Relaxed structures from a DFT study of an extra H atom in amorphous WSi2

They can include metastable forms, forms that only their symmetry keeps from distorting, and reference structures, such as a clean host or a free molecule. Many lattices were held, and may come from another functional. Learned potentials proposed many of the starting structures, and made any amorphous part.

A cell of the glass with one added H atom (1 H, 72 Si and 36 W atoms), relaxed in r2SCAN:
109
Lattice="11.4671 0.0241 0.0447 0.0233 11.587 -0.0918 0.0459 -0.0916 11.9189" pbc="T T T"
Si 7.832 7.217 0.195
W 7.498 4.013 0.311
Si 5.271 2.423 0.358
Si 4.009 9.931 0.481
Si 3.324 0.698 0.68
W 10.233 3.271 0.702
Si 5.478 7.272 0.662
Si 0.147 5.6 0.773
Si 0.717 10.694 0.785
Si 3.108 7.688 1.056
Si 7.807 1.712 1.203
Si 0.635 8.035 1.233
W 5.704 0.08 1.457
W 1.032 1.557 1.533
Si 2.233 3.782 1.681
Si 9.175 5.325 1.929
Si 7.421 9.69 1.947
W 9.33 7.93 2.078
Si 9.909 10.538 2.101
Si 5.861 3.823 2.308
Si 10.066 1.371 2.422
W 6.736 6.081 2.461
W 1.861 6.115 2.582
W 5.064 8.936 2.584
W 3.9 2.161 2.756
W 11.316 4.04 2.99
Si 4.311 6.63 3.094
W 8.332 3.186 3.207
Si 1.18 11.454 3.195
Si 6.432 1.538 3.352
W 0.262 9.184 3.36
Si 10.733 6.527 3.495
Si 4.68 11.23 3.591
Si 3.489 4.361 3.688
Si 2.783 9.648 3.743
Si 1.63 2.323 3.844
Si 7.343 8.096 3.849
Si 9.396 9.34 4.334
W 7.152 10.852 4.264
Si 8.315 5.421 4.584
Si 1.302 4.739 4.775
Si 8.52 1.264 4.92
Si 5.72 5.566 4.886
Si 1.009 7.159 4.901
Si 4.288 8.281 4.988
W 2.78 0.309 5.127
H 10.621 0.492 5.142
Si 10.433 3.056 5.096
Si 6.408 3.341 5.199
Si 4.288 2.267 5.316
Si 0.369 10.803 5.471
W 3.317 6.045 5.599
W 10.517 5.607 5.785
Si 5.457 0.258 6.009
Si 6.634 9.108 5.983
Si 1.188 2.069 6.229
W 2.013 8.922 6.213
Si 9.319 8.113 6.324
W 8.427 3.389 6.431
Si 8.54 10.799 6.41
W 7.346 6.537 6.603
W 10.343 1.042 6.803
Si 0.999 4.389 7.049
Si 3.92 3.707 7.098
Si 3.827 10.581 7.096
Si 0.055 7.472 7.213
W 4.863 8.283 7.424
Si 4.933 5.85 7.583
W 1.65 0.109 7.721
W 10.717 9.906 7.743
Si 9.106 5.259 7.786
W 5.858 2.328 8.001
Si 2.693 7.271 7.961
Si 8.142 1.451 8.055
W 7.779 9.198 8.233
Si 6.92 4.565 8.311
Si 6.191 11.229 8.256
Si 10.044 3.133 8.551
Si 1.468 9.423 8.699
Si 3.485 1.582 8.847
W 1.038 2.546 8.762
W 2.66 5.005 8.77
W 11.165 5.515 8.938
Si 9.91 7.968 9.086
Si 8.976 11.2 9.245
Si 11.188 0.461 9.369
Si 6.243 7.7 9.472
Si 4.655 3.889 9.706
W 8.197 6.287 9.745
Si 4.437 9.452 9.799
Si 2.728 11.101 9.926
Si 1.386 6.737 10.24
Si 6.776 2.315 10.296
Si 11.073 9.693 10.42
W 5.072 0.464 10.483
W 4.049 6.972 10.54
Si 9.082 2.385 10.614
Si 0.755 4.169 10.73
Si 6.094 5.391 10.751
Si 9.788 4.949 11.011
Si 0.471 1.878 11.102
W 1.971 9.018 11.126
W 2.929 2.748 11.232
Si 7.497 11.508 11.307
W 10.515 7.372 11.393
W 6.355 9.302 11.517
W 10.055 0.227 11.697
Si 2.835 5.162 11.707
Si 9.002 9.426 11.866

A cell of the glass with one added H atom (1 H, 72 Si and 36 W atoms), relaxed in r2SCAN:
109
Lattice="11.4671 0.0241 0.0447 0.0233 11.587 -0.0918 0.0459 -0.0916 11.9189" pbc="T T T"
Si 8.984 9.494 0.022
Si 7.808 7.192 0.135
W 7.457 4.026 0.229
Si 5.228 2.479 0.357
Si 3.973 10.045 0.508
W 10.273 3.261 0.684
Si 5.457 7.29 0.669
Si 0.264 5.547 0.752
Si 3.407 0.901 0.927
Si 0.647 10.686 0.85
Si 7.901 1.767 1.14
Si 3.101 7.724 1.087
Si 0.62 7.995 1.251
W 5.708 0.102 1.541
W 1.081 1.625 1.566
Si 2.535 3.691 1.684
Si 9.227 5.352 1.833
Si 7.407 9.62 1.878
W 9.322 7.881 2.062
Si 5.881 3.893 2.233
Si 9.765 10.563 2.251
W 6.764 6.12 2.419
Si 10.158 1.421 2.461
W 1.903 6.089 2.61
W 5.047 8.993 2.583
W 11.357 4.06 3.004
W 8.418 3.262 3.116
Si 4.337 6.645 3.086
W 4.129 2.234 3.158
Si 1.09 11.473 3.18
Si 6.695 1.457 3.27
W 0.229 9.171 3.34
Si 10.72 6.525 3.511
Si 2.758 9.703 3.698
Si 7.36 8.101 3.809
Si 1.707 2.392 3.892
Si 3.496 4.414 3.867
Si 4.793 11.245 3.857
W 7.313 10.799 4.179
Si 9.434 9.244 4.381
Si 6.227 3.339 4.634
Si 8.288 5.46 4.559
Si 8.897 1.157 4.709
Si 1.297 4.777 4.813
Si 5.72 5.615 4.927
Si 0.999 7.179 4.914
Si 4.261 8.34 4.972
W 2.648 0.286 5.114
Si 10.433 3.074 5.132
Si 0.259 10.866 5.463
W 3.324 6.123 5.684
Si 6.645 1.104 5.829
Si 4.235 2.003 5.779
W 10.473 5.591 5.789
Si 6.679 9.107 5.921
Si 1.124 2.034 6.216
W 8.215 3.283 6.222
W 1.982 8.995 6.188
Si 9.322 8.057 6.358
Si 8.55 10.757 6.452
W 7.312 6.55 6.637
W 10.302 1.044 6.859
Si 3.837 10.777 6.864
Si 3.858 3.837 7.076
Si 1.043 4.405 7.072
Si 11.507 7.475 7.27
W 4.874 8.487 7.398
W 1.566 0.058 7.711
Si 9.025 5.081 7.74
Si 4.883 6.006 7.721
W 10.703 9.868 7.761
W 5.757 2.069 7.958
Si 2.712 7.376 7.959
Si 8.109 1.403 8.087
Si 6.784 4.436 8.204
W 7.741 9.128 8.292
Si 5.93 10.956 8.309
Si 10.041 3.035 8.505
W 1.054 2.521 8.726
Si 1.469 9.433 8.733
Si 3.452 1.411 8.785
W 2.661 5.102 8.825
W 11.122 5.47 8.901
Si 9.873 7.904 9.102
Si 8.947 11.161 9.221
Si 11.135 0.465 9.364
Si 6.165 7.574 9.447
Si 4.595 3.716 9.546
W 8.137 6.17 9.696
Si 4.33 9.516 9.875
H 7.612 9.537 10.084
Si 2.565 11.228 10.062
Si 1.334 6.788 10.224
Si 6.744 2.226 10.292
Si 11.029 9.668 10.41
W 5.029 0.414 10.567
Si 9.063 2.373 10.608
Si 5.962 5.288 10.643
W 3.999 7.029 10.592
Si 0.732 4.127 10.696
Si 9.77 4.934 11.015
Si 0.471 1.822 11.107
W 2.884 2.63 11.094
W 1.932 9.062 11.177
W 10.5 7.335 11.411
Si 7.436 -0.045 11.469
W 6.346 9.311 11.513
Si 2.816 5.102 11.65
W 10.008 0.203 11.701

A cell of the glass with one added H atom (1 H, 72 Si and 36 W atoms), relaxed in r2SCAN:
109
Lattice="11.4671 0.0241 0.0447 0.0233 11.587 -0.0918 0.0459 -0.0916 11.9189" pbc="T T T"
Si 7.797 7.195 0.123
W 7.467 4.031 0.213
Si 5.237 2.489 0.34
Si 3.962 10.052 0.513
W 10.282 3.276 0.686
Si 0.269 5.55 0.748
Si 5.45 7.288 0.661
Si 3.417 0.906 0.923
Si 0.65 10.687 0.864
Si 7.906 1.762 1.12
Si 3.099 7.721 1.077
Si 0.619 7.999 1.25
W 5.731 0.12 1.508
W 1.087 1.623 1.577
Si 2.537 3.694 1.691
Si 9.228 5.363 1.818
Si 7.414 9.619 1.875
W 9.329 7.897 2.037
Si 5.887 3.899 2.212
Si 9.784 10.551 2.204
W 6.765 6.131 2.411
Si 10.161 1.432 2.457
W 1.903 6.09 2.609
W 5.05 8.984 2.571
W 11.366 4.062 3.001
W 8.422 3.267 3.099
Si 4.337 6.645 3.079
W 4.14 2.244 3.164
Si 1.126 11.484 3.21
Si 6.709 1.461 3.257
W 0.241 9.187 3.34
Si 10.713 6.531 3.502
Si 2.776 9.678 3.706
Si 4.791 11.264 3.722
Si 7.364 8.106 3.816
Si 1.72 2.37 3.899
Si 3.505 4.424 3.872
W 7.299 10.806 4.175
Si 9.436 9.258 4.368
Si 6.238 3.35 4.611
Si 8.29 5.448 4.558
Si 8.894 1.155 4.695
Si 1.305 4.769 4.817
Si 5.718 5.617 4.924
Si 1.001 7.172 4.903
Si 4.279 8.329 4.984
Si 10.438 3.068 5.123
W 2.708 0.254 5.162
Si 0.272 10.863 5.467
H 4.318 11.215 5.633
W 3.325 6.124 5.696
Si 6.634 1.111 5.82
Si 4.214 2.088 5.76
W 10.478 5.587 5.779
Si 6.683 9.118 5.938
Si 1.141 2.029 6.218
W 8.214 3.28 6.208
W 1.973 8.973 6.196
Si 9.313 8.062 6.347
Si 8.549 10.77 6.45
W 7.324 6.53 6.622
W 10.311 1.049 6.824
Si 3.864 3.872 7.09
Si 1.044 4.397 7.074
Si 3.743 10.673 7.112
Si 11.503 7.475 7.264
W 4.879 8.457 7.416
W 1.551 0.071 7.737
Si 9.029 5.073 7.728
Si 4.889 6.007 7.769
W 10.69 9.879 7.777
W 5.757 2.067 7.954
Si 2.707 7.367 7.976
Si 8.108 1.339 8.065
Si 6.786 4.429 8.197
W 7.751 9.117 8.259
Si 5.973 10.957 8.344
Si 10.018 3.017 8.491
W 1.035 2.515 8.734
Si 1.45 9.436 8.742
Si 3.449 1.436 8.793
W 2.647 5.096 8.837
W 11.121 5.463 8.898
Si 9.874 7.899 9.098
Si 8.883 11.1 9.289
Si 11.066 0.482 9.361
Si 6.213 7.662 9.521
Si 4.593 3.707 9.552
W 8.141 6.162 9.686
Si 4.316 9.511 9.899
Si 2.57 11.237 10.08
Si 1.324 6.785 10.227
Si 6.755 2.216 10.281
Si 11.023 9.672 10.423
W 5.023 0.419 10.564
Si 9.072 2.379 10.614
Si 5.965 5.296 10.621
W 3.998 7.023 10.573
Si 0.725 4.12 10.698
Si 9.769 4.937 11.011
Si 0.469 1.814 11.109
W 2.881 2.63 11.1
W 1.923 9.062 11.176
Si 7.471 11.51 11.34
W 10.496 7.333 11.408
W 6.321 9.319 11.527
Si 2.809 5.106 11.65
W 10.017 0.222 11.739
Si 8.975 9.408 11.857

A cell of the glass with one added H atom (1 H, 72 Si and 36 W atoms), relaxed in r2SCAN:
109
Lattice="11.6974 -0.0745 -0.1425 -0.0746 11.8536 -0.1595 -0.1432 -0.1586 11.5846" pbc="T T T"
W 6.946 0.356 -0.077
Si 1.575 11.414 -0.098
W 10.661 3.044 -0.032
W 3.963 10.626 0.006
W 4.409 4.212 0.057
W 1.532 5.317 0.177
Si 6.424 5.628 0.227
Si 6.663 3.025 0.349
W 11.54 7.895 0.266
Si 10.505 10.216 0.488
W 5.542 7.927 0.685
Si 9.181 1.085 0.846
W 2.996 1.561 1.038
W 8.615 6.582 1.134
Si 7.696 9.026 1.224
Si 10.864 5.325 1.262
W 2.576 8.15 1.25
Si 1.105 3.026 1.357
W 0.04 0.529 1.656
Si 8.707 3.906 1.666
Si 3.785 6.062 1.706
Si 5.12 0.487 1.758
Si 4.903 2.869 2.173
Si 9.982 8.403 2.219
Si 4.563 9.41 2.321
Si 0.615 9.773 2.307
Si 10.613 2.474 2.429
W 8.761 10.953 2.361
W 2.725 11.159 2.393
W 7.256 1.804 2.464
Si 1.233 6.307 2.479
W 2.791 4.06 2.799
Si 6.573 7.371 2.816
Si 1.695 1.472 3.347
Si 6.484 11.14 3.325
Si 10.826 11.687 3.597
Si 8.337 5.901 3.693
W 10.83 6.22 3.726
Si 2.79 8.2 3.744
Si 6.741 3.635 4.047
W 9.32 3.537 4.159
Si 8.235 9.379 4.241
Si 0.601 4.308 4.257
W 10.71 9.291 4.394
Si 8.588 0.974 4.462
Si 1.62 10.308 4.581
Si 2.971 5.794 4.655
W 4.472 10.061 4.729
Si 3.457 0.555 4.778
Si 4.113 3.013 4.798
Si 5.413 5.432 4.801
W 5.919 1.271 4.869
Si 11.024 2.043 5.216
W 6.842 7.592 5.241
Si 0.855 7.709 5.22
Si 9.353 7.45 5.493
Si 4.411 7.633 5.475
W 1.778 2.468 5.705
Si 10.163 5.156 5.991
Si 9.339 10.864 5.986
Si 7.849 2.922 6.062
Si 6.679 9.991 6.095
W -0.002 11.729 6.078
W 1.239 5.524 6.537
Si 5.08 11.681 6.698
Si 11.119 9.221 6.837
W 2.526 11.352 6.803
Si 6.328 5.568 6.948
W 7.705 0.615 7.031
Si 5.485 2.443 6.974
Si 3.267 4.116 6.973
Si 3.611 9.204 7.115
Si 10.143 1.351 7.41
Si -0.067 3.554 7.406
Si 3.423 6.777 7.52
Si 3.384 1.729 7.736
W 8.55 6.495 7.762
Si 6.427 8.137 7.778
Si 0.987 1.46 7.94
Si 11.109 6.619 7.925
H 1.71 4.979 8.116
W 1.398 8.293 8.136
W 7.138 3.583 8.314
Si 9.531 4.21 8.254
W 10.023 10.887 8.425
Si 0.834 10.806 8.541
Si 8.662 8.844 8.628
W 6.742 10.639 8.589
Si 4.571 3.891 9.033
Si 4.206 10.931 8.953
Si 6.494 1.312 9.267
W 4.45 8.458 9.32
W 5.539 6.073 9.392
W 8.952 1.1 9.697
Si 11.346 9.07 9.719
W 2.436 0.7 9.777
Si 0.201 3.807 9.776
Si 0.855 6.728 9.963
Si 7.865 5.727 10.075
Si 11.516 0.878 10.325
W 10.303 5.507 10.308
Si 8.407 3.474 10.515
Si 2.108 8.951 10.516
Si 8.576 10.527 10.531
Si 2.31 2.992 10.624
Si 9.17 7.865 10.757
Si 4.627 1.444 10.857
Si 3.385 6.526 10.872
Si 6.088 9.671 10.862

A cell of the glass with one added H atom (1 H, 72 Si and 36 W atoms), relaxed in r2SCAN:
109
Lattice="11.6505 0.2769 -0.0096 0.2803 11.5556 -0.0369 -0.0101 -0.035 11.7562" pbc="T T T"
Si 10.419 0.723 0.107
Si 7.929 1.096 0.11
Si 2.376 9.542 0.235
Si 6.281 6.852 0.293
Si 5.737 4.264 0.542
Si 5.079 10.914 0.618
W 11.638 3.068 0.734
Si 1.459 4.992 0.801
Si 8.802 7.541 0.815
Si 11.375 9.633 0.821
Si 10.248 5.075 0.919
Si 9.028 3.044 1.021
W 3.316 3.097 0.993
W 3.909 5.946 1.05
W 1.133 11.468 1.206
W 6.998 9.297 1.341
W 7.856 5.194 1.53
W 11.331 7.113 1.532
Si 9.272 10.375 1.554
Si 5.359 1.903 1.907
Si 2.099 7.488 1.877
Si 7.276 11.702 1.914
Si 3.233 0.608 2.053
Si 4.661 8.393 2.244
H 4.798 6.617 2.439
W 9.522 1.224 2.641
Si 1.518 2.321 2.653
Si 7.228 7.313 2.759
Si 2.318 9.796 2.771
W 5.556 4.122 3.013
Si 10.369 8.687 2.995
Si 10.944 3.577 3.191
Si 3.139 4.812 3.24
Si 8 3.298 3.305
Si 0.85 5.642 3.431
Si 9.754 5.662 3.387
Si 11.705 10.898 3.356
Si 6.076 10.216 3.616
W 3.847 2.356 3.983
W 8.597 10.053 3.965
W 6.518 1.197 4.115
W 0.962 8.081 4.08
W 1.906 0.373 4.247
W 7.265 5.538 4.491
W 3.949 9.306 4.622
Si 11.277 1.619 4.651
W 1.357 3.572 4.799
Si 2.965 6.991 4.968
Si 5.378 7.225 5.017
Si 9.028 0.707 5.105
Si 7.929 7.944 5.157
Si 4.33 0.218 5.291
Si 10.315 8.454 5.357
Si 6.072 3.307 5.532
W 4.257 4.999 5.583
Si 0.294 5.983 5.759
Si 7.246 10.976 5.798
Si 8.508 3.817 5.867
W 11.443 10.642 5.894
Si 10.846 3.93 6.1
W 9.457 6.179 6.2
Si 1.806 8.806 6.279
Si 3.151 2.774 6.424
Si 2.284 11.103 6.546
Si 5.505 9.193 6.565
W 0.613 1.73 6.937
W 7.578 1.72 6.996
Si 2.223 5.478 7.045
Si 9.347 11.047 7.223
W 6.737 7.082 7.254
W 3.701 7.693 7.394
Si 5.262 0.546 7.483
Si 9.896 2.157 7.911
Si 4.784 5.493 7.954
Si 8.875 8.111 7.951
Si 11.297 9.084 7.952
W 7.219 10.204 8.123
Si 11.518 11.575 8.218
Si 10.8 6.476 8.255
Si 6.511 3.417 8.494
W 8.945 4.435 8.463
Si 3.951 2.198 8.671
Si 11.7 3.656 8.711
Si 2.298 0.301 8.831
Si 1.601 7.814 8.764
Si 5.365 8.739 9.015
Si 6.735 1.12 9.443
Si 2.082 5.187 9.419
Si 6.745 5.66 9.448
Si 3.081 9.534 9.497
W 9.089 0.469 9.684
Si 9.467 9.572 9.803
W 4.876 11.45 9.908
W 4.582 4.218 10.048
Si 3.901 6.669 10.024
W 0.375 1.187 10.102
W 7.538 7.984 10.191
W 0.407 9.792 10.197
Si 9.974 3.007 10.384
W 11.355 5.46 10.43
Si 1.875 3.125 10.704
W 7.443 3.237 10.812
Si 8.749 5.68 10.776
Si 7.033 10.385 10.768
Si 10.912 7.853 10.878
Si 5.083 1.989 11.162
W 1.743 7.161 11.178
Si 2.616 0.879 11.377
W 4.608 8.617 11.411

A cell of the glass after its guest was taken out (72 Si and 36 W atoms), relaxed in r2SCAN:
108
Lattice="11.6505 0.2769 -0.0096 0.2803 11.5556 -0.0369 -0.0101 -0.035 11.7562" pbc="T T T"
Si 10.428 0.718 0.107
Si 7.935 1.076 0.098
Si 2.384 9.539 0.244
Si 6.248 6.839 0.274
Si 5.72 4.267 0.527
Si 5.049 10.894 0.646
W 11.641 3.063 0.733
Si 1.455 4.987 0.81
Si 11.379 9.633 0.829
Si 10.251 5.066 0.919
Si 8.77 7.532 0.873
Si 9.037 3.025 1.015
W 3.323 3.109 0.997
W 3.892 5.956 1.012
W 1.138 11.467 1.215
W 6.996 9.302 1.353
W 7.845 5.171 1.49
W 11.326 7.108 1.542
Si 9.27 10.37 1.557
Si 5.374 1.923 1.905
Si 2.107 7.465 1.905
Si 7.281 11.705 1.917
Si 3.24 0.623 2.057
Si 4.64 8.251 2.247
Si 1.524 2.328 2.65
W 9.542 1.234 2.661
Si 6.955 7.205 2.696
Si 2.329 9.782 2.773
W 5.556 4.153 3.006
Si 10.358 8.688 2.997
Si 10.944 3.577 3.185
Si 3.169 4.878 3.232
Si 8.007 3.303 3.293
Si 0.851 5.643 3.431
Si 9.731 5.645 3.364
Si 11.711 10.897 3.36
Si 6.075 10.21 3.607
W 3.859 2.387 3.977
W 8.617 10.087 3.975
W 6.533 1.21 4.116
W 0.953 8.081 4.089
W 1.916 0.375 4.237
W 7.298 5.529 4.496
W 3.944 9.324 4.648
Si 11.297 1.629 4.651
W 1.366 3.584 4.788
Si 2.969 7.006 4.978
Si 5.384 7.235 4.998
Si 9.027 0.727 5.111
Si 7.939 7.939 5.101
Si 4.347 0.239 5.278
Si 10.309 8.473 5.366
Si 6.092 3.317 5.528
W 4.277 5.017 5.579
Si 0.297 5.991 5.762
Si 7.244 10.982 5.8
Si 8.524 3.824 5.896
W 11.451 10.648 5.898
Si 10.864 3.933 6.105
W 9.46 6.189 6.209
Si 1.796 8.801 6.29
Si 3.159 2.788 6.418
Si 2.305 11.092 6.529
Si 5.514 9.188 6.569
W 0.633 1.727 6.94
W 7.584 1.729 7.002
Si 2.23 5.473 7.035
W 6.749 7.079 7.242
Si 9.351 11.052 7.223
W 3.697 7.696 7.4
Si 5.268 0.555 7.486
Si 9.906 2.16 7.903
Si 4.794 5.501 7.951
Si 8.881 8.113 7.956
Si 11.293 9.09 7.958
W 7.223 10.208 8.131
Si 11.527 11.576 8.221
Si 10.817 6.484 8.255
Si 6.51 3.407 8.501
W 8.958 4.436 8.475
Si 3.951 2.205 8.661
Si 11.702 3.657 8.712
Si 2.301 0.309 8.818
Si 1.596 7.825 8.779
Si 5.374 8.718 9.003
Si 2.083 5.193 9.408
Si 6.753 5.656 9.436
Si 6.742 1.101 9.462
Si 3.089 9.542 9.482
W 9.108 0.483 9.677
Si 9.459 9.586 9.809
W 4.866 11.457 9.913
W 4.586 4.218 10.036
Si 3.895 6.664 10.026
W 0.386 1.187 10.104
W 7.544 7.974 10.195
W 0.4 9.792 10.203
Si 9.982 3 10.385
W 11.371 5.471 10.438
Si 1.879 3.128 10.708
W 7.449 3.232 10.813
Si 8.758 5.686 10.781
Si 6.924 10.319 10.788
Si 10.879 7.856 10.894
Si 5.078 1.988 11.163
W 1.745 7.162 11.197
Si 2.621 0.883 11.384
W 4.617 8.627 11.389
